Relaxed point defects in Ag2In2TeSe3 (C2)

Each is one defect in a periodic cell, named by the atoms that it adds and removes. Nearby atoms may have rearranged, and its site needn't be the most stable one. Unless it was free, the lattice is the bulk crystal's, which may come from another functional.

One Se vacancy (Ag12In12Se17Te6, charge +2), relaxed in r2SCAN+rVV10:
47
Lattice="3.9253 -9.2522 5.5737 3.9253 9.2522 5.5737 -5.6296 0 11.147" pbc="T T T"
Se 1.29 -4.548 4.14
Se 1.441 1.624 4.182
Ag -0.399 -0.171 4.634
Te 3.718 -7.767 5.684
Ag 1.447 -2.544 5.796
Ag 1.803 3.139 6.364
Se -0.369 -1.304 7.036
In 4.601 6.181 7.645
In 4.582 0.151 7.662
Se 2.518 1.573 8.356
Se 2.517 7.585 8.359
In 0.455 0.152 9.052
In 0.431 6.189 9.07
Se 5.423 -1.28 9.688
Se -1.49 -4.321 9.792
Se -1.546 1.681 9.75
Ag 3.222 3.136 10.35
Ag -3.588 0.117 10.374
Ag 3.607 -2.526 10.927
Te 1.337 -7.763 11.03
Te 1.02 -1.717 11.036
Te 1.003 4.509 11.203
Ag -1.28 3.076 12.042
Ag -1.181 -3.022 12.139
Ag 5.441 -0.148 12.098
Se 3.58 1.62 12.535
Se 3.741 -4.538 12.576
Se -3.087 -1.356 12.586
In -4.179 2.751 13.016
In 1.755 -6.104 13.247
In 1.655 -0.064 13.153
In 1.666 6.263 13.227
Se -0.302 -4.682 13.925
Se -0.305 1.489 13.923
Se -0.287 7.811 13.921
In -2.349 -6.109 14.619
In -2.249 6.283 14.634
In -2.262 -0.058 14.707
In 3.595 2.743 14.849
Se 2.482 -1.355 15.277
Ag 0.578 -3.029 15.709
Ag 0.662 3.056 15.82
Te -1.607 4.516 16.651
Te -1.61 -1.712 16.818
Ag 2.999 0.132 17.472
Se 0.877 -4.299 18.077
Se 0.954 1.679 18.112

One Se vacancy (Ag12In12Se17Te6, charge -2), loosely relaxed in r2SCAN+rVV10:
47
Lattice="3.9253 -9.2522 5.5737 3.9253 9.2522 5.5737 -5.6296 0 11.147" pbc="T T T"
Se 1.263 1.556 4.09
Se 1.299 -4.569 4.171
Ag -0.802 0.085 4.883
Te 3.779 -1.711 5.706
Te 3.997 -7.325 5.949
Ag 1.757 2.991 6.236
Ag 1.665 -3.464 6.681
Se -0.193 -1.481 6.966
In 4.567 0.064 7.731
In 4.554 6.215 7.731
In 4.311 -5.367 8.339
In 0.692 -5.417 8.368
Se 2.52 1.581 8.359
Se 2.522 7.734 8.364
In 0.468 0.066 8.974
In 0.481 6.221 8.986
Se -1.561 1.58 9.659
Se 5.251 -1.455 9.751
Ag 3.391 -3.414 10.068
Ag 3.278 2.994 10.488
Ag -3.661 0.124 10.605
Te 1.069 -7.346 10.759
Te 1.226 -1.716 11.005
Te 1.121 4.642 11.195
Ag -1.027 -3.189 11.806
Ag 5.88 0.098 11.848
Ag -1.016 2.979 11.898
Se 3.738 -4.564 12.547
Se -2.974 -1.532 12.586
Se 3.768 1.523 12.612
Se -2.908 4.683 12.649
In 1.719 -6.144 13.162
In 1.798 -0.021 13.205
In 1.665 6.363 13.362
Se -0.298 -4.635 13.929
Se -0.3 1.393 13.93
Se -0.294 7.994 13.928
In -2.257 6.366 14.494
In -2.315 -6.148 14.692
In -2.409 -0.004 14.651
Se 2.302 4.675 15.208
Se 2.37 -1.537 15.275
Ag 0.412 2.977 15.966
Ag 0.405 -3.176 16.057
Te -1.72 4.646 16.664
Ag 3.07 0.124 17.245
Se 0.968 1.576 18.196

One Se vacancy (Ag12In12Se17Te6, charge -1, atomic moments summing to 0.7 μB), relaxed in r2SCAN+rVV10:
47
Lattice="3.9253 -9.2522 5.5737 3.9253 9.2522 5.5737 -5.6296 0 11.147" pbc="T T T"
Se 1.209 1.663 4.069
Se 1.354 -4.492 4.312
Ag -0.703 -0.009 4.931
Te 3.741 -1.65 5.694
Te 3.954 -7.468 5.838
Ag 1.73 3.048 6.249
Se -0.064 -1.597 6.99
Ag 1.961 -3.605 7.059
In 4.552 0.072 7.753
In 4.581 6.235 7.813
In 4.329 -5.505 7.992
Se 2.52 1.621 8.354
Se 2.52 7.751 8.365
In 0.684 -5.542 8.707
In 0.452 6.24 8.904
In 0.484 0.077 8.952
Se -1.544 1.592 9.634
Ag 3.103 -3.571 9.697
Se 5.119 -1.576 9.728
Ag 3.302 3.047 10.465
Ag -3.576 0.068 10.552
Te 1.101 -7.484 10.872
Te 1.264 -1.647 11.019
Te 1.091 4.646 11.122
Ag -0.988 -3.104 11.813
Ag 5.767 -0.004 11.802
Ag -1.026 2.987 11.874
Se 3.68 -4.487 12.405
Se -2.969 -1.497 12.617
Se 3.816 1.636 12.631
Se -2.903 4.72 12.615
In 1.739 -6.083 13.183
In 1.824 0.073 13.216
In 1.697 6.337 13.292
Se -0.299 -4.6 13.93
Se -0.301 1.462 13.932
Se -0.29 7.925 13.93
In -2.434 0.086 14.642
In -2.284 6.343 14.562
In -2.338 -6.088 14.672
Se 2.366 -1.499 15.247
Se 2.304 4.713 15.242
Ag 0.369 -3.092 16.049
Ag 0.422 2.99 15.989
Te -1.69 4.651 16.734
Ag 2.99 0.068 17.306
Se 0.951 1.588 18.22

One Te vacancy (Ag12In12Se18Te5, charge +2), relaxed in r2SCAN+rVV10:
47
Lattice="3.9253 -9.2522 5.5737 3.9253 9.2522 5.5737 -5.6296 0 11.147" pbc="T T T"
Se 1.208 1.465 4.129
Ag -0.749 -0.11 5.015
Te 3.924 4.667 5.572
Ag 1.762 -3.006 6.073
Ag 1.763 3.035 6.181
Se -0.141 -1.52 7.092
In 4.462 6.368 7.707
In 4.471 0.171 7.756
Se 2.4 -4.554 8.159
Se 2.459 1.663 8.348
In 4.678 -5.641 8.431
Se 2.492 7.873 8.388
In 0.424 -6.061 9.004
In 0.488 0.105 9.043
In 0.493 6.287 8.968
Se 5.179 -1.499 9.647
Se 5.178 4.678 9.61
Se -1.563 -4.545 9.746
Se -1.52 1.649 9.738
Ag 3.248 -3.233 10.295
Ag -3.048 -0.325 10.389
Ag 3.229 3.081 10.413
Te 1.112 -7.659 11.145
Te 1.112 -1.607 11.142
Te 1.116 4.68 11.144
Ag 5.286 -0.315 11.905
Ag -0.993 3.082 11.884
Ag -1.036 -3.218 11.993
Se 3.785 -4.544 12.547
Se 3.743 1.643 12.558
Se -2.966 -1.493 12.652
Se -2.944 4.676 12.692
In 1.735 0.095 13.249
In 1.798 -6.06 13.287
In 1.725 6.285 13.326
In -2.455 -5.65 13.864
Se -0.229 1.662 13.948
Se -0.267 7.877 13.907
Se -0.181 -4.551 14.124
In -2.248 0.18 14.538
In -2.24 6.376 14.59
Se 2.353 -1.527 15.206
Ag 0.456 3.043 16.115
Ag 0.454 -3.028 16.225
Te -1.699 -1.447 16.717
Ag 2.973 -0.111 17.276
Se 1.011 1.461 18.16

One Te vacancy (Ag12In12Se18Te5, charge -2), relaxed in r2SCAN+rVV10:
47
Lattice="3.9253 -9.2522 5.5737 3.9253 9.2522 5.5737 -5.6296 0 11.147" pbc="T T T"
Se 1.356 -4.579 4.114
Se 1.414 1.633 4.24
Ag -0.632 0.014 4.697
Ag 1.702 -3.219 6.423
Ag 1.747 3.142 6.456
Se -0.187 -1.425 6.995
In 4.763 -6.668 7.315
In 4.515 0.074 7.654
In 4.623 6.289 7.75
Se 2.545 7.924 8.092
Se 2.751 -4.862 8.201
Se 2.444 1.533 8.464
In 0.569 -6.044 8.938
In 0.538 6.408 8.904
In 0.346 0.084 9.083
Se -1.436 -4.5 9.692
Se 5.244 -1.317 9.78
Se -1.728 1.579 9.779
Ag 3.31 -3.165 10.129
Ag 3.245 3.154 10.449
Ag -4.278 0.698 10.854
Te 1.1 -1.691 11.141
Te 1.115 4.799 11.142
Te 1.11 -7.696 11.15
Ag 6.432 0.633 11.455
Ag -1.026 3.152 11.845
Ag -1.122 -3.177 12.135
Se -3.044 -1.311 12.504
Se 3.939 1.575 12.519
Se 3.646 -4.492 12.59
In 1.865 0.076 13.204
In 1.651 -6.036 13.362
In 1.69 6.414 13.378
Se -0.224 1.531 13.836
Se -0.537 -4.854 14.087
Se -0.291 7.956 14.204
In -2.3 0.069 14.632
In -2.368 6.334 14.553
In -2.473 -6.723 15.003
Se 2.42 -1.427 15.29
Ag 0.53 -3.221 15.865
Ag 0.466 3.132 15.851
Te -1.696 -1.673 16.714
Te -1.704 4.662 16.717
Ag 2.846 0.005 17.587
Se 0.815 1.632 18.072
Se 0.911 -4.528 18.193

One Te vacancy (Ag12In12Se18Te5, charge +1, atomic moments summing to 0.7 μB), relaxed in r2SCAN+rVV10:
47
Lattice="3.9253 -9.2522 5.5737 3.9253 9.2522 5.5737 -5.6296 0 11.147" pbc="T T T"
Se 1.152 1.4 4.006
Ag -0.777 -0.096 5.064
Te 3.926 -1.488 5.573
Ag 1.719 -3.041 5.965
Ag 1.763 2.99 6.024
Se -0.11 4.673 6.977
Se -0.136 -1.544 7.097
In 4.477 0.172 7.728
In 4.424 6.381 7.753
Se 2.356 -4.525 8.112
Se 2.443 1.671 8.276
Se 2.465 7.911 8.4
In 4.716 -5.402 8.792
In 0.439 -6.026 8.963
In 0.495 0.103 9.023
In 0.496 6.282 8.951
Se 5.144 4.623 9.547
Se 5.18 -1.524 9.613
Se -1.511 1.629 9.748
Ag 3.252 -3.259 10.296
Ag -3.047 -0.342 10.425
Ag 3.191 3.038 10.399
Te 1.112 -7.597 11.145
Te 1.109 -1.606 11.143
Te 1.116 4.683 11.144
Ag 5.278 -0.347 11.868
Ag -0.954 3.039 11.905
Ag -1.038 -3.257 11.987
Se 3.736 1.62 12.549
Se -2.963 -1.519 12.68
Se -2.916 4.621 12.746
In 1.781 -6.024 13.33
In 1.724 0.099 13.267
In 1.722 6.283 13.34
In -2.494 -5.403 13.496
Se -0.242 7.917 13.895
Se -0.217 1.669 14.028
Se -0.137 -4.519 14.175
In -2.203 6.384 14.535
In -2.255 0.172 14.566
Se 2.351 -1.548 15.195
Se 2.327 4.67 15.312
Ag 0.496 -3.046 16.331
Ag 0.466 2.985 16.285
Te -1.701 4.708 16.715
Ag 3.002 -0.101 17.223
Se 1.075 1.392 18.3

One Te vacancy (Ag12In12Se18Te5, charge -1, atomic moments summing to 0.7 μB), loosely relaxed in r2SCAN+rVV10:
47
Lattice="3.9253 -9.2522 5.5737 3.9253 9.2522 5.5737 -5.6296 0 11.147" pbc="T T T"
Se 1.291 1.753 3.909
Se 1.423 -4.513 4.215
Ag -0.533 0.147 4.834
Ag 1.69 3.008 6.182
Ag 1.734 -3.052 6.409
In 4.44 -6.407 7.05
Se -0.224 -1.378 7.011
In 4.579 0.182 7.689
In 4.613 6.191 7.766
Se 2.633 -4.687 8.268
Se 2.467 1.622 8.337
Se 2.604 7.778 8.412
In 0.53 -5.985 8.984
In 0.433 0.144 9.046
In 0.509 6.312 9.012
Se -1.533 -4.518 9.706
Se 5.249 -1.396 9.701
Se -1.592 1.687 9.769
Ag 3.307 -3.15 10.306
Ag -3.328 -0.19 10.347
Ag 3.338 3.161 10.313
Te 1.115 -7.67 11.144
Te 1.107 -1.585 11.144
Te 1.111 4.623 11.147
Ag 5.561 -0.192 11.946
Ag -1.104 -3.149 11.981
Ag -1.117 3.158 11.986
Se 3.817 1.68 12.524
Se 3.75 -4.509 12.59
Se -3.038 -1.393 12.595
In 1.79 0.137 13.245
In 1.69 -5.982 13.305
In 1.717 6.309 13.286
Se -0.369 7.79 13.882
Se -0.415 -4.688 14.024
Se -0.241 1.615 13.958
In -2.384 6.21 14.524
In -2.356 0.182 14.606
In -2.201 -6.419 15.252
Se 2.447 -1.381 15.285
Ag 0.482 -3.056 15.881
Ag 0.524 2.997 16.114
Te -1.701 -1.505 16.719
Te -1.703 4.609 16.713
Ag 2.751 0.155 17.451
Se 0.81 -4.503 18.083
Se 0.932 1.754 18.392

One In vacancy (Ag12In11Se18Te6, charge -3), relaxed in r2SCAN+rVV10:
47
Lattice="3.9253 -9.2522 5.5737 3.9253 9.2522 5.5737 -5.6296 0 11.147" pbc="T T T"
Se 1.222 1.736 3.844
Se 1.331 -4.532 4.115
Ag -0.516 0.112 4.838
Te 3.814 4.67 5.564
Te 4.049 -7.317 5.902
Ag 1.695 2.856 6.125
Ag 1.806 -3.19 6.448
Se -0.167 -1.442 6.999
In 4.556 0.07 7.721
In 4.578 6.277 7.699
Se 2.679 -4.785 8.284
Se 2.524 1.617 8.349
Se 2.534 7.794 8.361
In 0.503 6.273 8.945
In 0.555 -5.922 8.969
In 0.465 0.137 9.001
Se 5.24 -1.446 9.733
Se -1.556 1.62 9.732
Ag 3.228 -3.193 10.222
Ag -3.739 0.123 10.536
Ag 3.325 3.061 10.464
Te 1.086 -7.692 11.122
Te 1.176 -1.523 11.133
Te 1.115 4.642 11.146
Ag 5.985 0.108 11.76
Ag -1.005 -3.099 11.85
Ag -1.185 3.237 11.903
Se 3.764 -4.571 12.543
Se -2.959 -1.46 12.594
Se 3.817 1.589 12.631
In 1.738 -6.065 13.289
In 1.747 0.16 13.302
In 1.735 6.318 13.306
Se -0.304 -4.583 13.929
Se -0.342 1.58 13.896
Se -0.283 7.806 14.005
In -2.366 6.232 14.408
In -2.282 -6.189 14.701
In -2.47 0.162 14.653
Se 2.388 -1.495 15.254
Se 2.331 4.689 15.272
Ag 0.321 3.066 15.992
Ag 0.557 -3.247 16.12
Te -1.676 -1.576 16.703
Ag 2.872 -0.049 17.456
Se 0.918 1.625 18.166
Se 0.693 -4.657 18.275

One In vacancy (Ag12In11Se18Te6, charge -2, atomic moments summing to 0.7 μB), relaxed in r2SCAN+rVV10:
47
Lattice="3.9253 -9.2522 5.5737 3.9253 9.2522 5.5737 -5.6296 0 11.147" pbc="T T T"
Se 1.209 1.75 3.839
Se 1.309 -4.526 4.138
Ag -0.502 0.111 4.857
Te 3.842 4.645 5.555
Te 4.047 -7.3 5.977
Ag 1.709 2.859 6.116
Ag 1.791 -3.133 6.416
Se -0.176 -1.443 7.002
In 4.547 0.086 7.734
In 4.573 6.26 7.695
Se 2.666 -4.784 8.203
Se 2.499 1.62 8.352
Se 2.554 7.799 8.365
In 0.555 -5.989 8.937
In 0.515 6.286 8.946
In 0.443 0.138 9.007
Se 5.246 -1.446 9.74
Se -1.591 1.633 9.736
Ag 3.273 -3.229 10.207
Ag 3.301 3.063 10.461
Ag -3.713 0.108 10.556
Te 1.101 -7.696 11.123
Te 1.165 -1.578 11.1
Te 1.107 4.647 11.147
Ag -1.039 -3.103 11.847
Ag 5.989 0.11 11.769
Ag -1.187 3.238 11.9
Se 3.773 -4.57 12.542
Se -2.972 -1.442 12.603
Se 3.806 1.558 12.594
In 1.728 -6.038 13.282
In 1.742 0.113 13.287
In 1.732 6.305 13.313
Se -0.323 -4.57 13.942
Se -0.326 1.577 13.876
Se -0.28 7.82 14.013
In -2.352 6.229 14.42
In -2.302 -6.157 14.732
In -2.461 0.192 14.66
Se 2.395 -1.494 15.263
Se 2.366 4.668 15.265
Ag 0.354 3.04 15.985
Ag 0.545 -3.231 16.117
Te -1.665 -1.552 16.704
Ag 2.872 -0.038 17.458
Se 0.93 1.634 18.208
Se 0.701 -4.64 18.272

One interstitial Se atom (Ag12In12Se19Te6, charge -2), loosely relaxed in r2SCAN+rVV10:
49
Lattice="3.9253 -9.2522 5.5737 3.9253 9.2522 5.5737 -5.6296 0 11.147" pbc="T T T"
Se 1.147 -4.385 4.088
Se 1.217 1.493 4.261
Ag -0.776 -0.116 4.761
Te 3.785 -7.73 5.512
Te 3.841 4.593 5.499
Te 3.618 -1.612 5.583
Ag 1.845 2.914 6.436
Ag 1.618 -3.31 6.466
Se -0.242 -1.509 6.922
In 4.574 6.331 7.539
In 5.041 -0.181 7.583
In 4.402 -6.313 7.825
Se 2.81 1.388 8.307
Se 2.488 7.715 8.253
Se 2.406 -4.766 8.457
In 0.611 0.117 8.769
In 0.39 6.262 8.814
In 0.321 -6.232 9.002
Se -1.194 1.862 9.544
Se -1.54 -4.598 9.69
Se 5.092 -1.543 9.84
Ag 2.991 3.265 10.123
Ag 3.07 -3.079 10.399
Ag -3.233 0.643 10.501
Te 0.859 -1.551 10.959
Te 0.89 4.733 11.141
Te 0.986 -7.863 11.169
Ag -1.233 -3.167 11.923
Ag 5.491 0.014 11.914
Ag -1.156 2.928 12.008
Se 3.655 1.818 12.345
Se 3.795 -4.629 12.411
Se -3.026 -1.299 12.506
Se -3.184 4.375 12.725
In 1.78 0.115 12.961
In 1.706 -6.017 13.137
In 1.682 6.31 13.319
Se -0.247 -4.483 13.987
Se -0.251 1.483 13.98
In -2.38 6.339 14.479
In -2.366 0.063 14.604
In -2.401 -5.825 14.677
Se 0.09 7.61 14.807
Se 2.415 -1.392 14.881
Ag 0.409 3.062 16.006
Ag 0.232 -3.203 16.222
Se 1.575 -1.584 17.848
Se 1.06 1.871 18.269
Ag 3.264 0.251 18.635

One interstitial Se atom (Ag12In12Se19Te6, charge -1, atomic moments summing to 0.7 μB), loosely relaxed in r2SCAN+rVV10:
49
Lattice="3.9253 -9.2522 5.5737 3.9253 9.2522 5.5737 -5.6296 0 11.147" pbc="T T T"
Se 1.147 -4.395 4.085
Se 1.235 1.51 4.194
Ag -0.763 -0.072 4.776
Te 3.77 -7.744 5.499
Te 3.867 4.575 5.5
Te 3.72 -1.633 5.56
Ag 1.678 -3.276 6.423
Ag 1.84 2.905 6.373
Se -0.19 -1.493 6.914
In 4.545 6.329 7.552
In 4.907 -0.116 7.669
In 4.43 -6.273 7.756
Se 2.754 1.431 8.317
Se 2.486 7.728 8.286
Se 2.418 -4.762 8.424
In 0.585 0.111 8.814
In 0.437 6.216 8.834
In 0.335 -6.214 9.011
Se -1.237 1.832 9.587
Se -1.528 -4.572 9.696
Se 5.043 -1.559 9.872
Ag 3.05 3.23 10.2
Ag 3.037 -3.136 10.412
Ag -3.285 0.565 10.458
Te 0.864 -1.573 10.988
Te 0.992 -7.834 11.191
Te 0.925 4.7 11.156
Ag -1.24 -3.167 11.95
Ag 5.492 0 11.928
Ag -1.123 2.929 12.024
Se 3.807 -4.645 12.427
Se 3.633 1.76 12.407
Se -3.049 -1.329 12.476
Se -3.149 4.436 12.637
In 1.748 0.07 13.016
In 1.729 -6.016 13.176
In 1.74 6.304 13.293
Se -0.247 -4.489 14.003
Se -0.264 1.466 13.991
In -2.458 6.289 14.519
In -2.375 0.039 14.572
Se 0.012 7.631 14.642
In -2.403 -5.832 14.679
Se 2.463 -1.429 14.944
Ag 0.442 3.062 15.97
Ag 0.456 -3.059 16.1
Se 1.484 -1.519 17.919
Se 1.002 1.875 18.263
Ag 3.168 0.309 18.604

One interstitial Te atom (Ag12In12Se18Te7, charge -2), loosely relaxed in r2SCAN+rVV10:
49
Lattice="3.9253 -9.2522 5.5737 3.9253 9.2522 5.5737 -5.6296 0 11.147" pbc="T T T"
Se 1.24 1.745 3.896
Ag -0.678 0.212 4.799
Te 3.697 4.74 5.469
Te 3.907 -7.481 5.756
Ag 1.666 -3.141 6.116
Ag 1.792 2.842 6.182
Se -0.188 -1.407 6.877
Se -0.049 4.523 7.252
In 4.875 -5.583 7.54
In 4.531 6.22 7.619
In 4.65 -0.026 7.732
Se 2.008 -4.85 8.045
Se 2.56 1.477 8.291
Se 2.553 7.709 8.489
Te 4.456 -3.088 8.698
In 0.53 0.002 8.924
In 0.048 -5.968 9.038
In 0.502 6.23 9.162
Se 5.266 4.615 9.529
Se -1.519 1.461 9.618
Se 6.122 -0.41 9.821
Ag 3.503 2.818 10.327
Ag -3.669 0.121 10.441
Te 1.003 -7.623 11.097
Te 1.013 -1.688 11.104
Ag 3.483 -2.819 11.16
Te 1.484 4.593 11.154
Ag -0.558 2.81 11.594
Ag -1.141 -3.203 12.007
Ag 5.543 0.091 12.306
Se -2.283 4.641 12.352
Se -3.064 -1.469 12.497
Se 3.477 1.561 12.657
In 1.718 -6.107 13.305
In 1.614 -0.081 13.289
In 1.755 6.353 13.283
Se -0.352 1.502 13.858
Se -0.219 7.876 13.886
Se -0.303 -4.646 14.005
In -2.349 6.425 14.393
In -2.325 -6.26 14.482
In -2.462 0.118 14.492
Se 2.349 -1.562 15.308
Se 2.038 4.818 15.373
Ag 0.111 3.094 15.876
Ag 0.379 -3.206 16.15
Te -1.774 -1.521 16.595
Ag 2.825 -0.001 17.407
Se 0.863 1.674 17.927

One interstitial In atom (Ag12In13Se18Te6, charge +3), relaxed in r2SCAN+rVV10:
49
Lattice="3.9253 -9.2522 5.5737 3.9253 9.2522 5.5737 -5.6296 0 11.147" pbc="T T T"
Se 1.276 1.685 4.032
Se 1.301 -4.536 4.182
Ag -0.752 -0.062 4.974
Te 3.853 -1.586 5.648
Te 3.854 4.622 5.573
Ag 1.701 3.037 6.294
Ag 1.774 -3.243 6.45
Se -0.116 -1.467 7.029
In 4.995 -5.843 7.579
In 4.537 0.148 7.704
In 4.621 6.217 7.714
In 2.515 -7.771 8.355
Se 2.515 -4.936 8.356
Se 2.519 1.641 8.358
Se 2.522 7.705 8.361
In 0.5 0.152 9.016
In 0.427 6.213 9.009
In 0.048 -5.837 9.141
Se 5.148 -1.475 9.686
Se -1.514 1.636 9.733
Ag 3.252 -3.253 10.272
Ag 3.334 3.035 10.421
Ag -3.361 -0.064 10.483
Te 0.978 -7.648 11.12
Te 1.185 -1.584 11.069
Te 1.183 4.613 11.149
Ag 5.789 -0.077 11.743
Ag -0.963 3.037 11.898
Ag -0.956 -3.045 11.963
Se 3.736 -4.537 12.543
Se -2.692 4.956 12.509
Se -2.97 -1.487 12.62
Se 3.769 1.685 12.689
In 1.727 0.026 13.249
In 1.658 6.42 13.199
In 1.793 -6.043 13.34
Se -0.293 -4.623 13.937
Se -0.29 1.537 13.937
Se -0.298 7.945 13.931
In -2.384 -6.04 14.532
In -2.309 0.028 14.617
In -2.252 6.42 14.666
Se 2.387 -1.488 15.248
Se 2.101 4.957 15.357
Ag 0.368 -3.036 15.905
Ag 0.366 3.045 15.975
Te -1.572 -7.651 16.748
Ag 2.759 -0.056 17.382
Se 0.917 1.64 18.14

One interstitial In atom (Ag12In13Se18Te6, charge +1), loosely relaxed in r2SCAN+rVV10:
49
Lattice="3.9253 -9.2522 5.5737 3.9253 9.2522 5.5737 -5.6296 0 11.147" pbc="T T T"
Se 1.197 -4.449 4.108
Se 1.26 1.518 4.111
Ag -0.707 -0.063 4.835
Te 3.79 -7.685 5.564
Te 3.757 -1.522 5.648
Te 3.862 4.58 5.608
Ag 1.802 2.868 6.271
Ag 1.722 -3.303 6.399
Se -0.136 -1.493 6.949
Se -0.097 4.584 6.914
In 4.55 6.342 7.645
In 4.486 -6.136 7.763
In 4.501 0.14 7.8
Se 2.491 7.768 8.33
Se 2.491 -4.65 8.478
Se 2.519 1.645 8.457
In 0.466 0.113 8.907
In 0.529 6.183 8.876
In 0.431 -6.151 9.02
Se -1.47 1.707 9.639
Se -1.516 -4.586 9.672
Se 5.166 -1.525 9.691
Ag 3.217 -3.095 10.505
Ag -3.443 0.305 10.519
Ag 3.179 3.224 10.489
Te 1.034 -1.525 11.04
Te 1.041 -7.815 11.172
Te 0.958 4.672 11.168
Ag -1.127 -3.074 11.782
Ag 5.605 -0.103 11.839
Ag -1.078 2.928 11.932
Se -2.993 -1.409 12.537
Se 3.759 1.64 12.523
Se -3.027 4.583 12.623
In 1.708 0.178 13.115
In 1.739 -6.024 13.216
In 1.819 6.266 13.267
Se -0.368 -4.589 13.814
Se -0.28 1.58 14.015
Se -0.106 7.604 14.371
In -2.425 -5.948 14.628
In -2.324 0.068 14.553
In -2.359 6.22 14.602
Se 2.243 -1.747 14.793
Ag 0.444 3.14 16.017
Ag 0.049 -3.392 16.053
In 1.561 -1.391 17.399
Se 0.873 1.711 18.218
Ag 3.211 0.524 18.636

One interstitial In atom (Ag12In13Se18Te6, charge +2, atomic moments summing to 0.7 μB), relaxed in r2SCAN+rVV10:
49
Lattice="3.9253 -9.2522 5.5737 3.9253 9.2522 5.5737 -5.6296 0 11.147" pbc="T T T"
Se 1.24 -4.416 4.146
Se 1.235 1.533 4.116
Ag -0.728 -0.059 4.863
Te 3.775 -7.723 5.533
Te 3.889 -1.555 5.588
Te 3.91 4.513 5.669
Ag 1.735 2.916 6.275
Ag 1.793 -3.21 6.424
Se -0.114 -1.477 6.974
In 4.509 -6.155 7.714
In 4.555 6.338 7.666
In 4.4 0.105 7.807
Se 2.506 -4.68 8.447
Se 2.439 1.627 8.441
Se 2.503 7.764 8.353
In 0.586 6.142 8.928
In 0.406 0.095 9
In 0.432 -6.138 9.056
Se -1.496 -4.535 9.728
Se 5.183 -1.506 9.711
Se -1.614 1.604 9.677
Ag -3.653 0.036 10.269
Ag 3.236 -3.11 10.431
Ag 3.286 3.151 10.429
Te 1.07 -1.564 11.101
Te 1.027 4.554 11.144
Te 1.003 -7.829 11.205
Ag -1.119 -3.038 11.888
Ag 5.583 -0.095 11.892
Ag -1.117 2.952 11.872
Se 3.786 -4.617 12.509
Se -3.044 -1.385 12.471
Se 3.748 1.655 12.558
In 1.69 0.202 13.133
In 1.762 -6.053 13.245
In 1.896 6.17 13.212
Se -0.326 -4.582 13.867
Se -0.326 1.587 13.97
Se -0.293 7.481 13.973
In -2.368 0.078 14.523
In -2.409 -5.928 14.638
In -2.455 6.081 14.695
Se 2.401 -1.596 14.951
Ag 0.485 3.112 15.94
Ag 0.382 -3.234 15.966
In 1.621 -1.16 17.461
Se 0.89 -4.627 18.166
Se 0.775 1.712 18.205
Ag 3.181 0.784 18.83

Se in place of one Ag atom (Ag11In12Se19Te6, charge +1), relaxed in r2SCAN+rVV10:
48
Lattice="3.9253 -9.2522 5.5737 3.9253 9.2522 5.5737 -5.6296 0 11.147" pbc="T T T"
Se 1.27 -4.547 4.064
Se 1.436 1.983 4.071
Te 3.817 -7.738 5.536
Te 3.815 -1.514 5.525
Se -0.289 0.557 5.517
Ag 1.655 -3.101 6.238
Ag 1.899 3.191 6.476
Se -0.269 -1.516 7.144
In 4.517 -5.949 7.519
In 4.593 0.084 7.661
In 4.459 6.328 7.709
Se 2.504 -4.505 8.313
Se 2.583 1.571 8.398
Se 2.498 7.803 8.479
In 0.546 -6.097 8.837
In 0.484 6.288 8.952
In 0.514 0.145 9.059
Se 5.185 -1.507 9.65
Se -1.439 -4.636 9.713
Se -1.557 1.591 9.703
Ag 3.229 -3.098 10.426
Ag -3.536 0.015 10.435
Ag 3.321 3.056 10.463
Te 1.103 4.578 11.084
Te 1.191 -7.764 11.166
Te 1.085 -1.546 11.176
Ag -1.115 -3.068 11.844
Ag -1.056 3.053 11.844
Ag 5.698 -0.234 11.884
Se 3.781 1.513 12.548
Se 3.742 -4.557 12.561
Se -3.052 -1.445 12.576
In 1.705 0.116 13.311
In 1.627 6.119 13.309
In 1.759 -6.019 13.363
Se -0.332 -4.578 13.873
Se -0.33 1.618 13.925
Se -0.294 7.714 13.979
In -2.365 -6.069 14.526
In -2.397 0.145 14.521
In -2.367 6.235 14.555
Se 2.364 -1.499 15.254
Ag 0.34 -3.067 15.926
Ag 0.521 3.009 15.98
Te -1.595 4.641 16.696
Ag 2.9 -0.177 17.434
Se 0.953 -4.502 18.058
Se 1.025 1.554 18.115

Se in place of one In atom (Ag12In11Se19Te6, charge +1), relaxed in r2SCAN+rVV10:
48
Lattice="3.9253 -9.2522 5.5737 3.9253 9.2522 5.5737 -5.6296 0 11.147" pbc="T T T"
Se 1.251 -4.568 4.13
Se 1.234 1.519 4.104
Ag -0.694 -0.091 4.868
Te 3.933 -1.515 5.592
Te 3.98 -7.613 5.753
Ag 1.737 -3.064 6.231
Ag 1.73 2.983 6.212
Se -0.178 -1.468 7.039
In 4.555 0.143 7.741
In 4.561 6.246 7.691
Se 4.594 -5.885 7.804
Se 2.475 -4.505 8.307
Se 2.496 1.617 8.341
Se 2.535 7.741 8.345
In 0.451 -6.076 8.983
In 0.486 0.113 9.016
In 0.487 6.269 8.977
Se -1.537 -4.553 9.702
Se 5.236 -1.433 9.724
Se -1.531 1.629 9.693
Ag 3.285 -3.104 10.397
Ag 3.203 3.073 10.413
Ag -3.487 0.028 10.452
Te 1.122 -7.696 11.135
Te 1.108 -1.566 11.141
Te 1.065 4.66 11.174
Ag -1.061 -3.139 11.877
Ag 5.724 0.001 11.88
Ag -1.031 3.017 11.888
Se 3.775 -4.555 12.564
Se -2.987 -1.485 12.577
Se 3.749 1.628 12.557
In 1.759 -6.042 13.279
In 1.746 0.105 13.269
In 1.725 6.302 13.319
Se -0.283 -4.57 13.951
Se -0.276 1.597 13.967
Se -0.306 7.812 13.969
In -2.32 -6.026 14.632
In -2.313 0.087 14.553
In -2.325 6.286 14.579
Se 2.436 -1.434 15.262
Ag 0.463 -3.017 15.939
Ag 0.482 3.037 16.063
Te -1.722 4.586 16.694
Ag 2.893 -0.018 17.439
Se 0.981 -4.513 18.065
Se 0.978 1.618 18.245
